Relaxed crystal structures

CdSeO3 (Pnma), relaxed in PBE:
{"group": "Pnma", "cell": {"a": 6.419, "b": 8.305, "c": 5.362}, "sites": [["Cd", "4a", 0, 0, 0], ["Se", "4c", 0.0334, 0.25, 0.4834], ["O", "4c", 0.0926, 0.25, 0.7981], ["O", "8d", 0.1772, 0.0881, 0.368]]}

CsSc(SeO3)2 (P63mc), relaxed in PBE:
{"group": "P6_3mc", "cell": {"a": 5.715, "c": 14.361}, "sites": [["Cs", "2b", "1/3", "2/3", 0.271], ["Sc", "2b", "1/3", "2/3", -0.005], ["Se", "2b", "1/3", "2/3", 0.5329], ["Se", "2a", 0, 0, 0.9632], ["O", "6c", 0.5086, 0.4914, 0.0835], ["O", "6c", 0.1566, 0.8434, 0.9095]]}

CsY(SeO3)2 (P63mc), relaxed in PBE:
{"group": "P6_3mc", "cell": {"a": 5.942, "c": 14.475}, "sites": [["Cs", "2b", "1/3", "2/3", 0.275], ["Y", "2b", "1/3", "2/3", -0.0034], ["Se", "2b", "1/3", "2/3", 0.5405], ["Se", "2a", 0, 0, 0.959], ["O", "6c", 0.5142, 0.4858, 0.0895], ["O", "6c", 0.1509, 0.8491, 0.9068]]}

CsAl(SeO3)2 (P63mc), relaxed in PBE:
{"group": "P6_3mc", "cell": {"a": 5.408, "c": 14.334}, "sites": [["Cs", "2b", "1/3", "2/3", 0.274], ["Al", "2b", "1/3", "2/3", 0.0007], ["Se", "2b", "1/3", "2/3", 0.5308], ["Se", "2a", 0, 0, 0.9754], ["O", "6c", 0.5005, 0.4995, 0.0835], ["O", "6c", 0.1651, 0.8349, 0.9199]]}

K2SeO3 (P-3m1), relaxed in PBE:
{"group": "P-3m1", "cell": {"a": 6.264, "c": 7.165}, "sites": [["K", "1a", 0, 0, 0], ["K", "1b", 0, 0, 0.5], ["K", "2d", "1/3", "2/3", 0.6439], ["Se", "2d", "1/3", "2/3", 0.1678], ["O", "6i", 0.1903, 0.8097, 0.2699]]}

K2SeO3 (P63), relaxed in PBE:
{"group": "P6_3", "cell": {"a": 6.298, "c": 6.958}, "sites": [["K", "2a", 0, 0, 0.01], ["K", "2b", "1/3", "2/3", 0.6624], ["Se", "2b", "1/3", "2/3", 0.175], ["O", "6c", 0.1227, 0.7299, 0.2786]]}

KNaSeO3 (P63), relaxed in PBE:
{"group": "P6_3", "cell": {"a": 5.959, "c": 6.571}, "sites": [["Na", "2a", 0, 0, 0.01], ["K", "2b", "1/3", "2/3", 0.6611], ["Se", "2b", "1/3", "2/3", 0.1599], ["O", "6c", 0.1644, 0.8002, 0.2686]]}

Na2SeO3 (P63), relaxed in PBE:
{"group": "P6_3", "cell": {"a": 5.728, "c": 6.16}, "sites": [["Na", "2a", 0, 0, 0.01], ["Na", "2b", "1/3", "2/3", 0.6454], ["Se", "2b", "1/3", "2/3", 0.1529], ["O", "6c", 0.0865, 0.7109, 0.2742]]}

RbNaSeO3 (P63mc), relaxed in PBE:
{"group": "P6_3mc", "cell": {"a": 6.052, "c": 6.795}, "sites": [["Rb", "2b", "1/3", "2/3", 0], ["Na", "2a", 0, 0, 0.1603], ["Se", "2b", "1/3", "2/3", 0.501], ["O", "6c", 0.1831, 0.8169, 0.398]]}
